Relaxed structures from a DFT study of these cases:
- Mo(CO)6 adsorbed on a full inhibitor layer of trimethoxy(propyl)silane (bound by Si(nPr)(OMe)3 → SiC5H13O2* + CH2O* + ½ H2; 2.0 per nm²) on bare Mo(110)
- the reaction [C5H13O2Si]* + Mo(CO)6 → [C5H13O2Si]Mo(CO)5* + CO at a full inhibitor layer of trimethoxy(propyl)silane (bound by Si(nPr)(OMe)3 → SiC5H13O2* + CH2O* + ½ H2; 2.0 per nm²) on bare Mo(110)
- the reaction Mo(CO)6 → Mo(CO)5* + CO* at a full inhibitor layer of trimethoxy(propyl)silane (bound by Si(nPr)(OMe)3 → SiC5H13O2* + CH2O* + ½ H2; 2.0 per nm²) on bare Mo(110)
- Mo(CO)6 adsorbed on a full inhibitor layer of trimethoxy(propyl)silane (bound by Si(nPr)(OMe)3 → SiC5H13O2* + CH2O* + ½ H2; 2.0 per nm²), less one molecule per cell, on bare Mo(110)
- the reaction Mo(CO)6 → Mo(CO)5* + CO* at a full inhibitor layer of trimethoxy(propyl)silane (bound by Si(nPr)(OMe)3 → SiC5H13O2* + CH2O* + ½ H2; 2.0 per nm²), less one molecule per cell, on bare Mo(110)

They can include metastable forms and reference structures, such as a clean host or a free molecule. Learned potentials proposed many of the starting structures, and made any amorphous part.

A slab (C18H30Mo89O12Si2), relaxed in r2SCAN+rVV10 with the first 44 atoms held:
151
Lattice="12.9631 0 0 -6.1003 11.8623 0 0 0 27.5" pbc="T T F"
Mo 6.482 0 6
Mo 9.15 0.539 6
Mo 11.819 1.078 6
Mo 1.525 1.618 6
Mo 4.194 2.157 6
Mo 6.863 2.696 6
Mo 9.532 3.235 6
Mo -0.762 3.774 6
Mo 1.906 4.314 6
Mo 4.575 4.853 6
Mo 7.244 5.392 6
Mo -3.05 5.931 6
Mo -0.381 6.47 6
Mo 2.288 7.01 6
Mo 4.957 7.549 6
Mo 7.625 8.088 6
Mo -2.669 8.627 6
Mo 0 9.166 6
Mo 2.669 9.706 6
Mo 5.338 10.245 6
Mo -4.957 10.784 6
Mo -2.288 11.323 6
Mo 0 0 8.223
Mo 2.669 0.539 8.223
Mo 5.338 1.078 8.223
Mo 8.007 1.618 8.223
Mo 10.676 2.157 8.223
Mo 0.381 2.696 8.223
Mo 3.05 3.235 8.223
Mo 5.719 3.774 8.223
Mo 8.388 4.314 8.223
Mo -1.906 4.853 8.223
Mo 0.763 5.392 8.223
Mo 3.431 5.931 8.223
Mo 6.1 6.47 8.223
Mo 8.769 7.01 8.223
Mo -1.525 7.549 8.223
Mo 1.144 8.088 8.223
Mo 3.813 8.627 8.223
Mo 6.482 9.166 8.223
Mo -3.813 9.706 8.223
Mo -1.144 10.245 8.223
Mo 1.525 10.784 8.223
Mo 4.194 11.323 8.223
Mo 6.516 0.001 10.444
Mo 11.777 1.096 10.437
Mo 4.177 2.161 10.437
Mo 9.906 5.909 10.438
Mo -0.394 6.481 10.406
Mo 2.294 6.998 10.448
Mo 7.623 8.127 10.379
Mo -2.637 8.621 10.422
Mo -4.939 10.76 10.432
Mo 9.141 0.542 10.47
Mo 1.52 1.605 10.476
Mo 6.871 2.712 10.47
Mo 9.49 3.269 10.45
Mo -0.76 3.763 10.462
Mo 1.891 4.297 10.46
Mo 4.559 4.844 10.479
Mo 7.226 5.407 10.489
Mo 4.988 7.562 10.482
Mo 0.022 9.181 10.457
Mo 2.707 9.71 10.483
Mo 5.333 10.26 10.532
Mo -2.289 11.311 10.456
Mo 5.278 1.119 12.505
Mo 8.76 7.092 12.544
Mo -1.516 7.594 12.544
Mo 0.08 0.047 12.573
Mo 10.623 2.193 12.565
Mo 2.967 3.151 12.641
Mo -1.912 4.91 12.612
Mo 0.708 5.394 12.557
Mo 3.479 5.886 12.643
Mo 6.106 6.49 12.587
Mo 1.087 8.05 12.591
Mo 3.766 8.503 12.638
Mo -3.762 9.683 12.595
Mo -1.064 10.195 12.627
Mo 2.764 0.538 12.725
Mo 8.038 1.639 12.701
Mo 0.387 2.752 12.737
Mo 5.756 3.8 12.677
Mo 8.351 4.346 12.684
Mo 1.568 10.802 12.681
Mo 6.516 9.174 12.846
Mo 4.231 11.342 12.827
C 11.635 0.871 14.001
C -5.033 10.733 14.021
O 11.777 2.189 14.324
C 1.55 4.218 14.349
O 2.954 4.462 14.253
C 4.911 9.383 14.267
C 1.199 9.494 14.44
O 0.253 10.514 14.358
O -3.742 10.886 14.368
H 1.073 5.24 14.55
H 0.728 8.471 14.603
Si 9.442 6.142 14.74
O 4.003 8.613 14.737
Si 5.901 1.879 14.803
O -1.968 5.357 14.758
O 7.614 1.642 14.88
O 5.76 3.587 14.861
O 8.468 4.775 15.054
H 1.319 3.629 15.242
H -1.988 8.505 15.165
H 1.944 9.651 15.223
Mo 6.098 10.978 15.189
H 9.356 0.894 15.635
H -0.956 3.918 15.836
H 4.508 4.922 15.807
H 1.844 11.688 15.826
C 8.294 0.856 15.864
H 9.569 3.235 15.918
C 5.511 4.517 15.926
C -1.198 4.977 15.907
H 6.256 5.31 15.862
H -0.288 5.577 15.937
H 3.215 0.823 16.035
C 0.004 0.656 16.231
C 8.776 3.941 16.173
C -3.419 7.276 16.234
H 8.659 7.91 16.163
C -2.164 8.157 16.2
H 5.534 0.211 16.541
C 5.277 1.273 16.463
H 3.482 2.496 16.478
H 7.88 3.396 16.453
H -1.283 7.566 16.471
C 4.578 10.862 16.501
C 6.876 9.768 16.604
C 3.781 1.467 16.717
O 0.361 1.583 16.812
H -1.769 5.168 16.815
H -3.049 10.048 16.762
H 8.114 1.26 16.863
H 5.593 4.005 16.886
H 9.085 4.558 17.02
C -2.254 9.381 17.1
H -1.317 9.943 17.084
H 5.855 1.782 17.249
H 9.468 6.758 17.198
O 3.764 10.675 17.293
O 7.229 9.166 17.517
H -2.464 9.097 18.135
C 3.414 1.148 18.162
H 2.347 1.27 18.343
H 3.687 0.12 18.411
H 3.95 1.807 18.851

A slab (C18H30Mo89O12Si2), relaxed in r2SCAN+rVV10 with the first 44 atoms held:
151
Lattice="12.9631 0 0 -6.1003 11.8623 0 0 0 27.5" pbc="T T F"
Mo 6.482 0 6
Mo 9.15 0.539 6
Mo 11.819 1.078 6
Mo 1.525 1.618 6
Mo 4.194 2.157 6
Mo 6.863 2.696 6
Mo 9.532 3.235 6
Mo -0.762 3.774 6
Mo 1.906 4.314 6
Mo 4.575 4.853 6
Mo 7.244 5.392 6
Mo -3.05 5.931 6
Mo -0.381 6.47 6
Mo 2.288 7.01 6
Mo 4.957 7.549 6
Mo 7.625 8.088 6
Mo -2.669 8.627 6
Mo 0 9.166 6
Mo 2.669 9.706 6
Mo 5.338 10.245 6
Mo -4.957 10.784 6
Mo -2.288 11.323 6
Mo 0 0 8.223
Mo 2.669 0.539 8.223
Mo 5.338 1.078 8.223
Mo 8.007 1.618 8.223
Mo 10.676 2.157 8.223
Mo 0.381 2.696 8.223
Mo 3.05 3.235 8.223
Mo 5.719 3.774 8.223
Mo 8.388 4.314 8.223
Mo -1.906 4.853 8.223
Mo 0.763 5.392 8.223
Mo 3.431 5.931 8.223
Mo 6.1 6.47 8.223
Mo 8.769 7.01 8.223
Mo -1.525 7.549 8.223
Mo 1.144 8.088 8.223
Mo 3.813 8.627 8.223
Mo 6.482 9.166 8.223
Mo -3.813 9.706 8.223
Mo -1.144 10.245 8.223
Mo 1.525 10.784 8.223
Mo 4.194 11.323 8.223
Mo 6.513 -0.001 10.446
Mo 11.779 1.105 10.437
Mo 4.179 2.16 10.435
Mo 9.905 5.906 10.448
Mo -0.393 6.48 10.41
Mo 7.613 8.124 10.394
Mo -2.64 8.613 10.42
Mo -4.941 10.757 10.424
Mo 9.141 0.554 10.467
Mo 1.524 1.608 10.47
Mo 6.871 2.708 10.471
Mo 9.491 3.266 10.451
Mo -0.757 3.768 10.461
Mo 1.895 4.299 10.461
Mo 4.563 4.845 10.478
Mo 7.227 5.412 10.475
Mo 2.296 6.999 10.452
Mo 4.978 7.558 10.475
Mo 0.022 9.178 10.459
Mo 2.711 9.718 10.487
Mo 5.337 10.258 10.532
Mo -2.29 11.306 10.452
Mo 5.253 1.127 12.506
Mo 0.057 0.077 12.553
Mo 10.64 2.203 12.58
Mo 2.968 3.159 12.645
Mo -1.916 4.926 12.606
Mo 0.72 5.401 12.558
Mo 6.112 6.503 12.576
Mo 8.76 7.061 12.554
Mo -1.509 7.593 12.561
Mo 1.11 8.052 12.594
Mo 3.787 8.505 12.638
Mo -3.777 9.668 12.573
Mo -1.072 10.178 12.624
Mo 2.749 0.536 12.705
Mo 8.046 1.617 12.71
Mo 0.4 2.766 12.749
Mo 5.768 3.792 12.661
Mo 8.36 4.318 12.694
Mo 3.496 5.881 12.653
Mo 1.559 10.797 12.683
Mo 6.514 9.189 12.804
Mo 4.227 11.335 12.861
C 11.726 0.982 14.014
C -5.105 10.643 13.994
O 2.988 4.458 14.269
C 4.556 9.761 14.26
O 0.215 10.509 14.337
O -3.802 10.906 14.295
O -1.138 2.285 14.363
C 1.582 4.22 14.356
C 1.175 9.503 14.448
H 1.107 5.244 14.545
H 0.723 8.48 14.631
O 3.963 8.73 14.737
Si 5.807 1.927 14.815
O 5.86 3.646 14.83
O -2.008 5.546 14.754
Si 9.302 6.107 14.784
O 7.48 1.492 14.895
O 8.538 4.574 14.945
H 1.915 9.697 15.227
Mo 6.106 11.077 15.172
H 1.341 3.638 15.252
H 8.969 0.236 15.514
H 6.019 5.568 15.519
H -1.534 8.042 15.461
H 9.631 2.923 15.588
H -3.845 8.97 15.746
H -0.888 4.161 15.801
H -0.279 5.85 15.833
C 8.039 0.643 15.907
C 5.624 4.61 15.863
C -1.165 5.213 15.867
C 8.956 3.683 15.986
H 4.553 4.699 16.043
C 0.635 0.295 16.133
H -2.254 11.697 16.101
H 1.254 11.691 16.134
H 8.072 3.211 16.404
C -1.877 8.452 16.421
C 6.26 9.462 16.388
C 5.05 1.571 16.498
C 9.042 6.937 16.453
C -3.392 8.37 16.539
H -1.53 9.482 16.458
H 4.176 2.233 16.569
H 7.956 6.931 16.597
H -0.643 11.319 16.645
C 11.111 0.046 16.653
O 1.396 0.979 16.658
C 4.621 0.14 16.811
H 8.246 1.218 16.811
H 9.457 4.241 16.777
H 6.143 4.311 16.775
H -1.687 5.403 16.803
O 6.241 8.551 17.086
H -1.379 7.892 17.218
H 5.758 1.927 17.262
H 9.454 6.34 17.276
H -3.711 8.822 17.484
O 10.664 0.59 17.566
C -1.983 11.846 18.24
H 3.277 0.653 18.433
H -2.318 10.825 18.434
H 4.907 0.219 18.959

A slab (C18H30Mo89O12Si2), relaxed in r2SCAN+rVV10 with the first 44 atoms held:
151
Lattice="12.9631 0 0 -6.1003 11.8623 0 0 0 27.5" pbc="T T F"
Mo 6.482 0 6
Mo 9.15 0.539 6
Mo 11.819 1.078 6
Mo 1.525 1.618 6
Mo 4.194 2.157 6
Mo 6.863 2.696 6
Mo 9.532 3.235 6
Mo -0.762 3.774 6
Mo 1.906 4.314 6
Mo 4.575 4.853 6
Mo 7.244 5.392 6
Mo -3.05 5.931 6
Mo -0.381 6.47 6
Mo 2.288 7.01 6
Mo 4.957 7.549 6
Mo 7.625 8.088 6
Mo -2.669 8.627 6
Mo 0 9.166 6
Mo 2.669 9.706 6
Mo 5.338 10.245 6
Mo -4.957 10.784 6
Mo -2.288 11.323 6
Mo 0 0 8.223
Mo 2.669 0.539 8.223
Mo 5.338 1.078 8.223
Mo 8.007 1.618 8.223
Mo 10.676 2.157 8.223
Mo 0.381 2.696 8.223
Mo 3.05 3.235 8.223
Mo 5.719 3.774 8.223
Mo 8.388 4.314 8.223
Mo -1.906 4.853 8.223
Mo 0.763 5.392 8.223
Mo 3.431 5.931 8.223
Mo 6.1 6.47 8.223
Mo 8.769 7.01 8.223
Mo -1.525 7.549 8.223
Mo 1.144 8.088 8.223
Mo 3.813 8.627 8.223
Mo 6.482 9.166 8.223
Mo -3.813 9.706 8.223
Mo -1.144 10.245 8.223
Mo 1.525 10.784 8.223
Mo 4.194 11.323 8.223
Mo 11.781 1.108 10.419
Mo 4.171 2.164 10.432
Mo 7.254 5.383 10.43
Mo 9.91 5.907 10.436
Mo -0.394 6.474 10.412
Mo 7.611 8.104 10.386
Mo -2.631 8.616 10.419
Mo -4.925 10.757 10.405
Mo 0.404 11.861 10.448
Mo 9.13 0.547 10.464
Mo 1.522 1.605 10.466
Mo 6.867 2.709 10.476
Mo 9.497 3.262 10.46
Mo -0.765 3.757 10.469
Mo 1.891 4.304 10.476
Mo 4.577 4.863 10.508
Mo 2.307 7.012 10.48
Mo 4.956 7.569 10.502
Mo 0.028 9.18 10.462
Mo 2.709 9.707 10.481
Mo 5.337 10.262 10.505
Mo -2.294 11.306 10.458
Mo 0.051 0.033 12.525
Mo 5.258 1.11 12.506
Mo 8.794 7.063 12.537
Mo -1.529 7.597 12.55
Mo 10.632 2.165 12.602
Mo 2.966 3.147 12.629
Mo -1.918 4.912 12.627
Mo 0.669 5.377 12.582
Mo 1.105 8.066 12.562
Mo -3.796 9.675 12.602
Mo -1.075 10.201 12.629
Mo 2.739 0.523 12.725
Mo 8.016 1.652 12.709
Mo 5.757 3.81 12.66
Mo 8.35 4.345 12.684
Mo 3.336 5.909 12.719
Mo 6.108 6.515 12.659
Mo 3.912 8.66 12.719
Mo 6.583 9.149 12.703
Mo 1.564 10.781 12.695
Mo 4.156 11.368 12.728
Mo 0.377 2.752 12.762
C 11.647 0.825 13.952
C 4.817 7.009 14.04
C -5.098 10.727 13.966
O 2.887 4.397 14.27
O 11.811 2.1 14.389
C 1.48 4.158 14.376
C 1.155 9.449 14.443
O 0.226 10.486 14.361
O -3.837 10.889 14.393
H 1.02 5.175 14.609
O 3.729 7.32 14.598
H 0.659 8.429 14.56
Si 5.879 1.892 14.794
O -1.986 5.398 14.773
Si 9.419 6.181 14.77
O 7.594 1.665 14.892
O 5.725 3.594 14.857
Mo 5.82 10.653 14.88
O 8.453 4.806 15.065
H -2.014 8.548 15.177
H 1.259 3.551 15.261
H 1.857 9.574 15.264
H 9.301 0.829 15.654
H -1.015 3.919 15.836
C 8.239 0.863 15.889
H 9.527 3.257 15.948
H 4.459 4.865 15.876
C -1.239 4.981 15.925
H 6.188 5.308 15.897
C 6.195 8.94 15.858
H 1.725 11.72 15.879
H 3.131 0.926 16.015
C 5.476 4.487 15.956
H -0.319 5.563 15.982
C 4.192 10.379 16.01
C 8.736 3.97 16.19
H 8.662 7.959 16.235
C -2.162 8.187 16.213
C -3.421 7.314 16.271
C 6.659 11.751 16.314
C 5.217 1.278 16.434
H 3.491 2.595 16.399
H 5.411 0.202 16.495
H 7.831 3.432 16.454
H -1.275 7.594 16.454
O 6.319 8.012 16.532
C 3.731 1.561 16.675
H -1.819 5.164 16.829
H -3.055 10.057 16.831
O 3.379 10.12 16.792
H 8.092 1.305 16.877
H 5.595 3.945 16.895
H 9.034 4.585 17.042
O 0.267 0.588 17.096
C -2.234 9.4 17.13
H -1.307 9.977 17.087
H 5.814 1.738 17.235
H -3.475 6.787 17.231
C 3.342 1.319 18.129
H -2.397 9.099 18.168
H 2.288 1.529 18.303
H 3.529 0.28 18.411
H 3.932 1.953 18.796
